Relaxed point defects in Ag2HgSiSe4 (I-42m)

Each is one defect in a periodic cell, named by the atoms that it adds and removes. Nearby atoms may have rearranged, and its site needn't be the most stable one. Unless it was free, the lattice is the bulk crystal's, which may come from another functional.

One interstitial H atom (Ag12HHg6Se24Si6, charge +1), loosely relaxed in r2SCAN+rVV10:
49
Lattice="2.9114 -8.7343 -5.9948 2.9114 8.7343 -5.9948 8.7343 -2.9114 5.9948" pbc="T T T"
Ag 5.831 -2.807 -8.88
H 6.092 2.094 -7.79
Se 7.037 -4.664 -7.511
Se 10.17 -1.257 -7.396
Se 4.412 -1.313 -7.335
Se 7.161 1.166 -7.263
Se 4.526 4.338 -7.258
Hg 8.639 -3.12 -6.09
Si 5.776 -5.859 -6.008
Si 11.554 -0.047 -6.038
Si 5.794 5.769 -5.994
Si 5.693 -0.119 -5.891
Hg 8.789 2.987 -5.777
Se 12.923 -1.295 -4.688
Se 7.158 -7.043 -4.631
Se 10.46 -4.459 -4.643
Se 4.692 -4.388 -4.631
Se 7.164 -1.289 -4.638
Se 4.506 7.064 -4.618
Se 4.549 1.302 -4.548
Se 10.396 1.26 -4.548
Se 7.159 4.654 -4.53
Ag 2.573 -5.229 -3.489
Ag 5.81 -8.666 -3.19
Ag 8.816 -5.689 -3.075
Ag 11.716 -2.809 -2.978
Ag 2.833 0.144 -2.959
Ag 8.678 0.088 -2.97
Ag 5.971 2.919 -3.037
Ag 5.943 -2.767 -2.882
Se 9.895 -7.516 -1.489
Se 4.061 -1.665 -1.462
Se 9.976 4.04 -1.531
Se 7.43 -4.261 -1.391
Se 9.898 -1.701 -1.446
Se 1.483 1.634 -1.337
Se 7.359 1.563 -1.314
Hg 11.543 5.639 -0.121
Hg 11.476 -5.985 -0.014
Si 8.684 -2.975 0.027
Hg 5.706 -0.164 0.012
Si 8.711 2.857 -0.014
Hg 11.42 -0.188 0.074
Se 10.04 -4.179 1.415
Se 7.454 -1.644 1.42
Se 10.078 1.699 1.408
Ag 8.777 0.067 2.922
Ag 8.96 -5.938 3.017
Ag 5.863 -2.773 3.166

One interstitial H atom (Ag12HHg6Se24Si6, charge -1), loosely relaxed in r2SCAN+rVV10:
49
Lattice="2.9114 -8.7343 -5.9948 2.9114 8.7343 -5.9948 8.7343 -2.9114 5.9948" pbc="T T T"
Ag 5.931 -2.761 -9.068
Se 7.02 -4.616 -7.499
Se 4.445 -1.356 -7.433
Se 10.265 -1.319 -7.352
Se 6.822 0.993 -7.427
Se 4.529 4.491 -7.387
Hg 8.443 2.557 -6.238
Si 5.784 -5.835 -5.976
Hg 8.547 -3.025 -6.048
Si 11.599 -0.056 -5.988
Hg 14.411 -3.066 -5.885
Si 5.254 -0.575 -5.405
Se 7.205 -7.045 -4.653
Se 10.438 1.396 -4.667
Se 7.273 4.632 -4.727
Se 10.428 -4.465 -4.638
Se 4.618 -4.403 -4.647
H 4.374 -1.439 -4.589
Se 7.302 -1.181 -4.559
Se 13.064 -1.112 -4.583
Se 4.661 1.484 -4.568
Se 4.706 7.215 -4.602
Ag 11.778 -2.783 -3.107
Ag 8.739 -5.6 -3.015
Ag 6.155 -2.897 -2.976
Ag 2.962 0.359 -2.957
Ag 6.099 3.164 -2.987
Ag 5.888 -8.43 -2.906
Ag 3.277 -5.718 -2.864
Ag 8.915 0.261 -2.925
Se 9.854 -7.577 -1.568
Se 4.119 -1.692 -1.567
Se 9.931 -1.719 -1.498
Se 9.997 4.142 -1.475
Se 1.499 1.619 -1.275
Se 7.386 1.612 -1.338
Se 7.387 -4.318 -1.226
Hg 11.513 -5.992 -0.31
Hg 5.69 -0.2 -0.07
Hg 11.595 -0.203 -0.106
Si 8.73 -2.973 0.032
Si 2.91 -2.928 -0.035
Si 8.731 2.894 -0.011
Se 10.13 1.683 1.325
Se 10.183 -4.106 1.356
Se 7.532 -1.559 1.382
Ag 8.935 -5.733 2.932
Ag 5.88 -2.755 3.026
Ag 8.907 0.097 2.957

One interstitial H atom (Ag12HHg6Se24Si6, atomic moments summing to 0.7 μB), loosely relaxed in r2SCAN+rVV10:
49
Lattice="2.9114 -8.7343 -5.9948 2.9114 8.7343 -5.9948 8.7343 -2.9114 5.9948" pbc="T T T"
Ag 5.966 -2.689 -9.013
Se 7.047 -4.629 -7.557
Se 4.431 -1.334 -7.385
Se 10.124 -1.18 -7.414
Se 4.691 4.356 -7.429
Se 6.869 1.067 -7.251
Hg 8.547 -3.036 -6.087
Hg 8.538 2.684 -6.127
Si 5.798 -5.827 -6.039
Si 11.567 -0.033 -6.014
Hg 14.423 -3.046 -5.909
Si 5.121 -0.697 -5.273
Se 7.234 -7.04 -4.716
Se 4.599 -4.38 -4.746
Se 10.472 -4.396 -4.674
Se 7.284 4.659 -4.66
Se 7.241 -1.208 -4.58
Se 13.036 -1.112 -4.616
Se 4.613 1.416 -4.561
Se 10.45 1.384 -4.623
Se 4.715 7.22 -4.631
H 4.238 -1.567 -4.485
Ag 8.799 -5.593 -3.09
Ag 5.721 -8.116 -2.961
Ag 3.594 -5.881 -2.954
Ag 6.142 -2.982 -3
Ag 11.778 -2.718 -3.045
Ag 6.114 3.057 -3.033
Ag 8.856 0.231 -2.948
Ag 2.895 0.289 -2.938
Se 9.839 -7.615 -1.626
Se 4.153 -1.712 -1.564
Se 9.91 -1.701 -1.462
Se 10.02 4.161 -1.517
Se 7.446 -4.331 -1.268
Se 1.48 1.643 -1.309
Se 7.399 1.604 -1.309
Hg 11.368 -5.923 -0.386
Hg 5.748 -0.263 -0.061
Hg 11.581 -0.162 -0.103
Si 2.946 -2.945 -0.037
Si 8.752 2.919 -0.029
Si 8.722 -2.976 0.056
Se 10.186 1.752 1.316
Se 10.125 -4.161 1.39
Se 7.517 -1.603 1.439
Ag 8.952 0.116 2.872
Ag 8.984 -5.839 3.054
Ag 5.81 -2.701 3.154

One interstitial B atom (Ag12BHg6Se24Si6, charge +3), loosely relaxed in r2SCAN+rVV10:
49
Lattice="2.9114 -8.7343 -5.9948 2.9114 8.7343 -5.9948 8.7343 -2.9114 5.9948" pbc="T T T"
Ag 8.337 -0.211 -9.287
Ag 6.208 -3.072 -8.596
Se 7.02 1.163 -7.46
Se 4.549 4.458 -7.531
Se 4.548 -1.453 -7.386
Se 10.16 -1.08 -7.395
Se 7.44 -4.882 -7.289
Hg 3.388 2.415 -6.414
Hg 8.835 -2.952 -6.028
Hg 14.326 -2.859 -6.045
Si 5.869 -0.18 -6
Si 11.582 0.036 -6
Hg 8.688 2.584 -6.021
Si 5.728 5.664 -5.972
Si 5.853 -5.832 -5.905
Se 4.675 -4.298 -4.725
Se 7.261 4.564 -4.669
Se 4.206 6.835 -4.731
Se 7.236 -1.312 -4.589
Se 13.085 -1.003 -4.623
Se 4.565 1.042 -4.564
Se 10.596 -4.375 -4.523
Se 10.518 1.419 -4.511
Se 6.973 -7.003 -4.256
Ag 8.341 0.679 -3.342
Ag 5.89 2.872 -3.345
Ag 8.791 -5.457 -3.087
Ag 12.23 -2.824 -3.101
Ag 3.311 -5.612 -3.036
Ag 6.016 -2.89 -2.935
Ag 2.891 -0.007 -2.814
Ag 8.373 5.812 -2.71
Se 9.8 -7.415 -1.541
Se 9.961 4.166 -1.493
Se 4.115 -1.821 -1.423
Se 7.399 -4.259 -1.271
Se 9.671 -1.275 -1.312
Se 1.648 1.604 -1.269
Se 7.389 1.37 -1.017
Hg 11.441 -5.973 -0.144
Si 8.674 -2.934 0.036
B 8.681 0.032 0.004
Si 8.737 2.974 0.024
Hg 4.976 -0.173 0.317
Se 9.941 1.294 1.072
Se 10.158 -4.055 1.316
Se 7.585 -1.288 1.266
Ag 8.945 -5.573 2.981
Ag 8.988 0.34 3.35

One interstitial B atom (Ag12BHg6Se24Si6, charge +1), loosely relaxed in r2SCAN+rVV10:
49
Lattice="2.9114 -8.7343 -5.9948 2.9114 8.7343 -5.9948 8.7343 -2.9114 5.9948" pbc="T T T"
Ag 8.371 -0.295 -9.077
Ag 5.858 2.849 -8.83
Se 4.834 -1.362 -7.692
Se 10.435 -1.188 -7.551
Se 4.592 4.815 -7.608
Se 7.051 -4.512 -7.269
Se 7.228 1.293 -7.297
Hg 3.508 2.698 -6.618
Hg 3.193 -2.846 -6.281
Hg 8.832 -2.708 -6.064
Si 5.888 -0.078 -6.064
Si 5.855 5.813 -5.923
Hg 3.068 8.611 -5.926
Si 5.734 -5.721 -5.848
Se 4.369 1.037 -4.756
Se 10.401 -4.474 -4.74
Se 13.093 -1.206 -4.718
Se 7.021 -1.4 -4.587
Se 10.302 1.042 -4.571
Se 7.04 4.396 -4.58
Se 4.407 -4.427 -4.531
Se 4.256 6.677 -4.488
Se 6.708 -6.891 -4.159
Ag 5.261 2.947 -3.271
Ag 11.89 -2.933 -3.183
Ag 2.465 4.834 -3.177
Ag 8.625 -5.364 -3.024
Ag 5.347 -2.555 -2.825
Ag 3.154 -0.458 -2.831
Ag 8.448 -0.074 -2.818
Se 7.176 1.855 -1.697
Se 10.163 -1.665 -1.608
Se 10.022 4.331 -1.521
Se 9.918 -7.225 -1.438
Se 7.427 -3.89 -1.285
Se 1.809 1.533 -1.299
Se 4.356 -1.365 -0.755
Si 8.545 3.039 -0.388
Si 8.809 -8.709 -0.061
Si 9.138 -2.978 -0.054
Hg 6.076 -5.773 0.07
Se 9.687 1.266 0.766
Hg 6.067 0.977 1.076
B 8.05 0.213 1.224
Se 10.247 -4.374 1.333
Se 8.011 -1.73 1.581
Ag 8.461 -5.72 2.688
Ag 5.777 -2.773 2.723
Ag 8.858 0.098 3.494

One interstitial B atom (Ag12BHg6Se24Si6, charge +2, atomic moments summing to 0.7 μB), loosely relaxed in r2SCAN+rVV10:
49
Lattice="2.9114 -8.7343 -5.9948 2.9114 8.7343 -5.9948 8.7343 -2.9114 5.9948" pbc="T T T"
Ag 5.985 -2.852 -9.009
Se 7.04 -4.697 -7.509
Se 7.424 0.955 -7.494
Se 4.639 -1.277 -7.441
Se 4.578 4.423 -7.443
Se 10.269 -1.503 -6.813
Si 5.683 -5.893 -6.11
Si 5.926 -0.007 -6.032
Hg 8.652 2.752 -6.011
Hg 3.158 -2.547 -5.682
Si 11.648 -0.058 -5.65
Hg 8.118 -3.331 -5.568
Se 4.456 7.144 -4.813
Se 7.12 -7.01 -4.713
Se 4.491 -4.557 -4.659
Se 4.628 1.346 -4.724
Se 7.156 4.603 -4.671
Se 10.455 -4.386 -4.606
Se 7.17 -1.164 -4.458
Se 13.273 -1.092 -4.514
Se 10.492 1.436 -4.439
Ag 6.364 -9.188 -3.567
Ag 8.69 -5.516 -3.158
Ag 5.923 -3 -3.063
Ag 11.928 -2.765 -3.095
Ag 2.972 0.132 -3.111
Ag 5.975 2.92 -3.112
Ag 8.889 0.171 -2.844
Ag 3.37 -5.837 -2.66
Ag 11.694 3.07 -2.686
B 8.108 -9.166 -2.291
Se 9.441 -7.833 -1.711
Se 4.14 -1.684 -1.559
Se 9.718 4.29 -1.605
Se 10.029 -1.773 -1.506
Se 1.482 1.612 -1.526
Se 7.346 1.616 -1.35
Se 7.402 -4.268 -1.33
Hg 11.37 5.788 -0.237
Si 2.881 -2.942 -0.097
Hg 5.748 -0.178 -0.13
Hg 11.513 -0.077 -0.089
Si 8.727 -2.938 -0.036
Si 8.657 2.948 -0.048
Se 7.608 -1.495 1.346
Se 10.112 1.79 1.279
Se 9.96 -4.19 1.452
Ag 5.59 -2.4 2.745
Ag 8.845 0.322 2.964

One interstitial Cl atom (Ag12ClHg6Se24Si6, charge -1), relaxed in r2SCAN+rVV10:
49
Lattice="2.9114 -8.7343 -5.9948 2.9114 8.7343 -5.9948 8.7343 -2.9114 5.9948" pbc="T T T"
Ag 5.992 -2.476 -8.995
Se 6.872 -4.678 -7.671
Se 7.043 1.101 -7.405
Se 10.211 -1.264 -7.289
Se 4.571 4.408 -7.315
Se 4.438 -1.501 -7.181
Hg 8.368 -3.026 -6.316
Si 5.686 -5.847 -6.058
Si 5.807 5.807 -6.002
Si 5.747 -0.119 -5.94
Si 11.517 -0.072 -5.775
Hg 8.503 2.635 -5.806
Se 10.549 -4.021 -4.964
Se 7.193 -6.904 -4.757
Se 4.671 7.335 -4.727
Se 4.637 -4.426 -4.606
Se 7.108 -1.339 -4.576
Se 7.28 4.747 -4.598
Se 4.599 1.284 -4.539
Se 12.966 -1.251 -4.423
Se 10.318 1.26 -4.347
Cl 10.364 -7.106 -4.083
Ag 8.532 -4.832 -3.563
Ag 6.129 -8.531 -3.089
Ag 6.017 3.059 -3.131
Ag 3.127 -5.716 -2.958
Ag 11.87 -3.023 -2.875
Ag 8.661 -0.062 -2.865
Ag 2.813 0.282 -2.865
Ag 6.086 -3.014 -2.811
Se 4.108 -1.704 -1.551
Se 9.908 -1.888 -1.477
Se 9.812 3.999 -1.519
Se 7.345 1.615 -1.412
Se 9.716 -7.626 -1.293
Se 1.298 1.652 -1.282
Se 7.472 -4.527 -1.231
Hg 5.78 -0.168 -0.211
Hg 11.52 -0.349 -0.082
Hg 11.18 5.627 -0.064
Hg 11.319 -6.205 0.106
Si 8.693 -3.102 0.069
Si 8.503 2.705 0.283
Se 10.528 1.89 1.078
Se 7.576 -1.617 1.37
Se 10.122 -4.188 1.474
Ag 9.639 -0.128 2.444
Ag 8.878 -5.773 3.128
Ag 6.019 -2.639 3.208

One interstitial Cl atom (Ag12ClHg6Se24Si6, charge +1), loosely relaxed in r2SCAN+rVV10:
49
Lattice="2.9114 -8.7343 -5.9948 2.9114 8.7343 -5.9948 8.7343 -2.9114 5.9948" pbc="T T T"
Ag 5.917 -2.639 -8.728
Se 7.075 -4.7 -7.575
Se 4.549 4.351 -7.421
Se 4.252 -1.299 -7.299
Se 10.275 -1.533 -7.186
Cl 6.201 1.374 -6.846
Si 5.654 -5.637 -6.054
Hg 8.35 -3.061 -5.96
Si 5.812 5.614 -5.994
Si 11.578 -0.162 -5.922
Hg 14.302 -3.192 -5.796
Hg 2.919 2.89 -5.779
Si 5.385 -0.126 -5.695
Se 4.578 -4.028 -4.901
Se 7.309 4.319 -4.875
Se 10.347 -4.375 -4.563
Se 7.121 -1.103 -4.584
Se 10.278 1.179 -4.579
Se 4.637 6.999 -4.587
Se 7.079 -6.674 -4.472
Se 13.044 -1.185 -4.48
Se 4.242 1.135 -4.188
Ag 6.784 -9.371 -3.561
Ag 3.192 -5.425 -3.266
Ag 6.024 2.839 -3.232
Ag 8.529 5.792 -3.097
Ag 11.621 -2.71 -2.96
Ag 5.761 -2.609 -2.961
Se 5.368 -7.108 -2.831
Ag 2.342 -0.027 -2.777
Ag 11.53 2.733 -2.833
Ag 9.024 -5.535 -2.712
Ag 8.585 0.203 -2.725
Se 9.79 -7.723 -1.56
Se 7.443 -3.909 -1.447
Se 3.97 -1.609 -1.389
Se 9.842 4.12 -1.42
Se 9.995 -1.509 -1.266
Se 1.349 1.65 -1.103
Se 7.159 1.66 -1.137
Hg 6.304 -6.12 -0.492
Hg 11.158 -5.919 -0.254
Hg 5.801 -0.395 0.035
Si 8.724 -2.842 0.092
Si 8.631 2.91 0.12
Se 9.817 -4.324 1.431
Se 10.127 1.857 1.49
Se 7.533 -1.609 1.614
Ag 9.042 0.099 2.971

One interstitial Cl atom (Ag12ClHg6Se24Si6, charge +3), loosely relaxed in r2SCAN+rVV10:
49
Lattice="2.9114 -8.7343 -5.9948 2.9114 8.7343 -5.9948 8.7343 -2.9114 5.9948" pbc="T T T"
Ag 9.138 -0.887 -8.967
Ag 5.815 -2.681 -8.829
Se 7.119 -4.593 -7.59
Se 4.323 -1.193 -7.356
Se 4.592 4.341 -7.36
Se 10.34 -1.55 -6.891
Cl 6.57 1.254 -6.71
Si 5.734 -5.766 -6.197
Hg 14.351 -2.919 -5.949
Si 11.693 -0.018 -5.854
Hg 2.896 2.759 -5.866
Si 5.843 5.645 -5.936
Hg 8.361 -3.238 -5.692
Si 5.477 -0.147 -5.673
Se 4.467 -4.235 -5.139
Se 7.299 4.352 -4.786
Se 7.152 -6.724 -4.593
Se 4.537 7.018 -4.643
Se 10.489 -4.328 -4.463
Se 10.3 1.209 -4.503
Se 6.951 -1.337 -4.399
Se 13.169 -1.044 -4.434
Se 4.266 1.128 -4.239
Ag 5.972 2.841 -3.198
Ag 3.341 -5.279 -3.119
Ag 5.316 -2.972 -3.082
Se 5.5 -7.125 -2.926
Ag 11.684 -2.493 -2.91
Ag 2.466 -0.299 -2.95
Ag 8.273 5.814 -2.911
Ag 8.977 -5.504 -2.773
Ag 8.376 0.231 -2.825
Ag 11.608 2.79 -2.759
Se 9.812 -7.678 -1.604
Se 7.371 -3.848 -1.552
Se 1.493 1.574 -1.393
Se 9.891 4.233 -1.427
Se 4.038 -1.603 -1.319
Se 9.857 -1.454 -1.329
Se 7.175 1.755 -1.121
Hg 11.155 -5.725 -0.495
Hg 6.543 -6.004 -0.398
Hg 5.891 -0.325 0.041
Si 8.637 -2.812 0.062
Si 8.69 2.98 0.112
Se 9.744 -4.366 1.308
Se 10.166 1.812 1.393
Se 7.43 -1.682 1.642
Ag 8.974 0.1 2.852

One interstitial Cl atom (Ag12ClHg6Se24Si6, atomic moments summing to 0.7 μB), loosely relaxed in r2SCAN+rVV10:
49
Lattice="2.9114 -8.7343 -5.9948 2.9114 8.7343 -5.9948 8.7343 -2.9114 5.9948" pbc="T T T"
Ag 5.994 -2.484 -8.989
Se 6.868 -4.7 -7.68
Se 7.038 1.113 -7.428
Se 10.212 -1.286 -7.28
Se 4.531 4.446 -7.309
Se 4.437 -1.491 -7.188
Hg 8.335 -3.051 -6.297
Si 5.686 -5.856 -6.053
Si 5.745 -0.119 -5.945
Si 11.505 -0.076 -5.756
Hg 8.494 2.633 -5.823
Se 10.549 -4.041 -4.97
Se 7.195 -6.924 -4.755
Se 4.692 7.337 -4.696
Se 4.636 -4.453 -4.583
Se 7.125 -1.332 -4.592
Se 7.286 4.739 -4.615
Se 4.619 1.307 -4.549
Se 12.971 -1.245 -4.431
Se 10.293 1.264 -4.34
Cl 10.357 -7.119 -4.065
Ag 8.539 -4.849 -3.583
Ag 6.042 3.062 -3.13
Ag 6.137 -8.52 -3.05
Ag 3.067 -5.69 -2.925
Ag 11.859 -3.028 -2.895
Ag 8.644 -0.069 -2.86
Ag 2.835 0.303 -2.878
Ag 6.13 -3.029 -2.835
Se 4.116 -1.723 -1.584
Se 9.915 -1.89 -1.488
Se 9.829 4.043 -1.487
Se 7.348 1.613 -1.401
Se 9.711 -7.601 -1.252
Se 1.306 1.664 -1.306
Se 7.481 -4.539 -1.238
Hg 5.734 -0.174 -0.214
Hg 11.519 -0.365 -0.066
Si 2.904 -2.912 -0.008
Hg 11.279 5.637 -0.045
Hg 11.355 -6.209 0.128
Si 8.706 -3.117 0.059
Si 8.488 2.689 0.294
Se 10.51 1.905 1.083
Se 7.573 -1.635 1.352
Se 10.14 -4.185 1.476
Ag 9.591 -0.121 2.403
Ag 8.851 -5.749 3.1
Ag 6.007 -2.621 3.196

One interstitial Cl atom (Ag12ClHg6Se24Si6, charge +2, atomic moments summing to 0.8 μB), loosely relaxed in r2SCAN+rVV10:
49
Lattice="2.9114 -8.7343 -5.9948 2.9114 8.7343 -5.9948 8.7343 -2.9114 5.9948" pbc="T T T"
Ag 9.165 -0.902 -8.998
Ag 5.821 -2.643 -8.799
Se 7.072 -4.611 -7.593
Se 4.578 4.342 -7.398
Se 4.293 -1.221 -7.307
Se 10.362 -1.618 -6.931
Cl 6.461 1.297 -6.773
Si 5.68 -5.696 -6.143
Si 5.829 5.651 -5.985
Hg 14.3 -3.012 -5.905
Si 11.666 -0.083 -5.85
Hg 8.346 -3.224 -5.75
Hg 2.945 2.791 -5.84
Si 5.471 -0.14 -5.672
Se 4.519 -4.14 -5.001
Se 7.323 4.362 -4.879
Se 4.536 7.001 -4.653
Se 7.131 -6.712 -4.602
Se 10.447 -4.365 -4.482
Se 7.065 -1.234 -4.468
Se 10.302 1.21 -4.534
Se 13.127 -1.108 -4.418
Se 4.317 1.159 -4.209
Ag 6.008 2.945 -3.218
Ag 3.328 -5.377 -3.121
Ag 5.517 -2.784 -3.009
Ag 8.336 5.8 -2.994
Se 5.495 -7.136 -2.919
Ag 11.642 -2.568 -2.902
Ag 2.387 -0.075 -2.936
Ag 8.48 0.258 -2.783
Ag 11.583 2.778 -2.782
Ag 9.015 -5.564 -2.746
Se 9.82 -7.722 -1.567
Se 7.422 -3.881 -1.538
Se 3.954 -1.56 -1.381
Se 9.859 4.183 -1.436
Se 9.9 -1.46 -1.288
Se 1.393 1.64 -1.28
Se 7.15 1.74 -1.14
Hg 6.506 -6.095 -0.498
Hg 11.181 -5.831 -0.375
Hg 5.85 -0.379 -0.036
Si 8.666 -2.835 0.07
Si 8.667 2.938 0.11
Se 9.78 -4.346 1.355
Se 10.157 1.818 1.414
Se 7.431 -1.665 1.605
Ag 8.978 0.08 2.833

One interstitial N atom (Ag12Hg6NSe24Si6, charge -1), loosely relaxed in r2SCAN+rVV10:
49
Lattice="2.9114 -8.7343 -5.9948 2.9114 8.7343 -5.9948 8.7343 -2.9114 5.9948" pbc="T T T"
Hg 5.753 -0.184 -11.763
Ag 5.571 -2.49 -9.396
Ag 5.701 3.01 -8.801
Se 6.672 -4.309 -7.354
Se 4.446 -1.257 -7.387
Se 10.297 -1.261 -7.367
Se 7.074 1.238 -7.422
Se 4.435 4.678 -7.303
Hg 3.024 -3.134 -6.004
Hg 8.618 -3.029 -6.033
Si 5.844 -0.069 -5.994
Si 11.617 -0.034 -5.969
Hg 8.782 2.828 -6.012
Si 5.859 -5.887 -5.886
Hg 3.098 2.949 -5.65
Se 7.394 -7.04 -4.7
Se 10.446 -4.325 -4.672
Se 7.14 -1.31 -4.592
Se 7.057 4.421 -4.623
Se 12.95 -1.233 -4.548
Se 4.583 1.069 -4.501
Se 10.28 1.151 -4.528
Se 4.781 7.173 -4.468
Se 4.566 -4.636 -4.434
Ag 5.055 3.396 -3.277
Ag 6.06 -8.453 -3.034
Ag 8.886 -5.623 -3.048
Ag 5.791 -2.853 -2.939
Ag 8.546 5.692 -2.886
Ag 11.554 -2.652 -2.838
Ag 2.947 -0.207 -2.824
Ag 8.455 0.093 -2.749
Se 7.061 2.122 -1.84
Se 9.972 -7.482 -1.405
Se 7.5 -4.197 -1.355
Se 10.052 4.145 -1.371
Se 4.401 -1.565 -1.163
Se 9.944 -1.437 -1.223
Se 1.684 1.43 -1.164
Si 8.46 2.933 -0.208
Si 3.004 -2.88 -0.003
Hg 6.746 0.21 -0.008
Si 8.792 -2.941 0.073
N 8.808 1.49 0.546
Se 10.139 -4.242 1.377
Se 7.4 -1.801 1.503
Se 10.07 1.274 1.83
Ag 8.671 -5.805 2.838
Ag 8.648 -0.415 3.302

One interstitial N atom (Ag12Hg6NSe24Si6, charge +1), loosely relaxed in r2SCAN+rVV10:
49
Lattice="2.9114 -8.7343 -5.9948 2.9114 8.7343 -5.9948 8.7343 -2.9114 5.9948" pbc="T T T"
Ag 5.983 -2.812 -8.832
Se 7.442 1.651 -7.828
Se 7.125 -4.736 -7.534
Se 4.517 -1.262 -7.382
Se 10.189 -1.322 -7.264
Se 4.516 4.404 -7.255
N 6.802 1.066 -6.306
Si 5.781 -5.869 -6.068
Hg 8.491 -3.133 -5.955
Si 11.562 0.031 -6.005
Si 5.85 5.753 -5.948
Si 5.703 -0.089 -5.803
Hg 2.831 2.809 -5.767
Se 4.571 -4.445 -4.754
Se 7.148 -7.037 -4.662
Se 10.504 -4.383 -4.667
Se 12.925 -1.198 -4.627
Se 10.317 1.366 -4.639
Se 7.22 4.516 -4.606
Se 4.57 7.102 -4.612
Se 7.045 -1.409 -4.491
Se 4.344 1.079 -4.376
Ag 8.958 -5.806 -3.187
Ag 2.836 -5.485 -3.151
Ag 5.969 2.721 -3.238
Ag 6.095 -8.817 -3.13
Ag 8.652 0.09 -3.084
Ag 11.766 2.782 -2.952
Ag 5.721 -3.014 -2.922
Ag 11.71 -2.743 -2.92
Ag 8.647 5.963 -2.895
Ag 2.594 -0.14 -2.821
Se 7.697 -4.087 -1.598
Se 9.941 -7.563 -1.523
Se 10.009 4.16 -1.526
Se 4.144 -1.676 -1.383
Se 10.013 -1.497 -1.392
Se 1.451 1.642 -1.368
Se 7.431 1.628 -1.357
Hg 11.501 -5.855 -0.238
Hg 6.096 -5.529 -0.144
Si 8.796 -2.855 -0.024
Hg 5.833 -0.088 -0.04
Si 8.76 2.928 -0.029
Hg 11.521 5.724 -0.004
Se 9.985 -4.257 1.33
Se 7.457 -1.671 1.401
Se 10.118 1.805 1.436
Ag 8.835 0.047 2.803

One interstitial N atom (Ag12Hg6NSe24Si6, charge -2, atomic moments summing to 0.8 μB), loosely relaxed in r2SCAN+rVV10:
49
Lattice="2.9114 -8.7343 -5.9948 2.9114 8.7343 -5.9948 8.7343 -2.9114 5.9948" pbc="T T T"
Ag 5.958 -2.653 -9.088
Ag 8.786 -0.019 -8.848
Se 6.991 -4.541 -7.478
Se 7.047 1.295 -7.391
Se 4.544 4.616 -7.397
Se 4.529 -1.358 -7.334
Se 10.412 -1.324 -7.334
Hg 8.686 -3.048 -6.083
Si 5.684 -5.753 -6.005
Si 5.807 -0.033 -5.99
Si 11.639 -0.031 -5.857
Hg 8.715 2.819 -5.909
Se 4.651 7.264 -4.719
Se 6.856 -7.051 -4.63
Se 4.605 -4.368 -4.553
Se 10.474 -4.361 -4.63
Se 7.161 -1.27 -4.635
Se 13.086 -1.262 -4.631
Se 4.564 1.308 -4.617
Se 7.243 4.685 -4.601
Se 10.385 1.263 -4.452
Ag 8.775 -5.861 -3.243
Ag 5.83 3.085 -3.134
Ag 2.942 -5.674 -3.006
Ag 11.912 -2.829 -2.998
Ag 8.713 -0.027 -2.903
Ag 2.955 0.197 -2.85
Ag 6.05 -2.853 -2.845
Se 7.415 1.723 -1.557
Se 10.03 -1.771 -1.481
Se 1.449 1.789 -1.466
Se 7.561 -4.409 -1.431
Se 4.267 -1.569 -1.405
Se 9.879 3.968 -1.366
Se 9.894 -7.489 -1.327
Hg 11.571 -0.049 -0.088
Hg 11.523 -5.994 0.041
Si 8.812 -3.077 -0.024
Si 2.957 -2.881 -0.007
Hg 5.808 0.036 0.061
Si 8.032 2.225 0.61
Se 7.536 -1.808 1.281
Se 10.215 -4.154 1.411
Se 10.177 1.695 1.365
N 7.064 1.272 1.625
Ag 8.63 0.091 2.809
Ag 8.722 -5.581 2.965
Ag 6.109 -2.891 3.151
Hg 8.619 -3.059 5.491

One interstitial N atom (Ag12Hg6NSe24Si6, atomic moments summing to 0.7 μB), loosely relaxed in r2SCAN+rVV10:
49
Lattice="2.9114 -8.7343 -5.9948 2.9114 8.7343 -5.9948 8.7343 -2.9114 5.9948" pbc="T T T"
Ag 8.742 0.014 -8.964
Ag 5.992 -2.71 -8.785
Se 6.984 1.243 -7.416
Se 7.03 -4.6 -7.292
Se 4.453 -1.317 -7.267
Se 10.236 -1.323 -7.288
Se 4.319 4.509 -7.276
Si 11.555 -0.028 -5.959
Hg 8.637 2.769 -5.989
Si 5.711 5.786 -5.996
Si 5.767 -5.876 -5.876
Si 5.864 -0.109 -5.937
Hg 3.012 2.481 -5.861
Hg 8.683 -3.095 -5.79
Se 12.976 -1.194 -4.599
Se 7.155 4.662 -4.644
Se 4.49 7.162 -4.613
Se 7.129 -7.074 -4.488
Se 10.487 -4.555 -4.536
Se 4.55 -4.506 -4.502
Se 7.259 -1.245 -4.54
Se 10.377 1.329 -4.541
Se 4.74 1.141 -4.414
Ag 5.751 3.201 -3.126
Ag 8.716 -5.623 -2.962
Ag 5.916 -2.813 -2.992
Ag 11.777 -2.829 -2.994
Ag 2.829 0.091 -2.981
Ag 2.844 -5.643 -2.889
Ag 8.746 0.227 -2.803
Se 9.717 4.316 -1.616
Se 4.053 -1.699 -1.464
Se 7.147 1.732 -1.475
Se 9.861 -7.466 -1.43
Se 9.995 -1.646 -1.434
Se 7.356 -4.171 -1.301
Se 1.584 1.478 -1.173
Si 8.596 2.909 -0.164
Hg 5.623 -0.05 -0.081
Hg 11.516 -5.987 0.041
Si 8.712 -2.887 0.016
Hg 11.334 5.599 -0.006
N 9.691 1.779 0.364
Se 7.562 -1.394 1.318
Se 10.001 -4.158 1.411
Se 10.488 1.254 1.838
Ag 5.767 -2.457 2.813
Ag 8.696 -5.689 3.083
Ag 8.768 -0.076 3.288
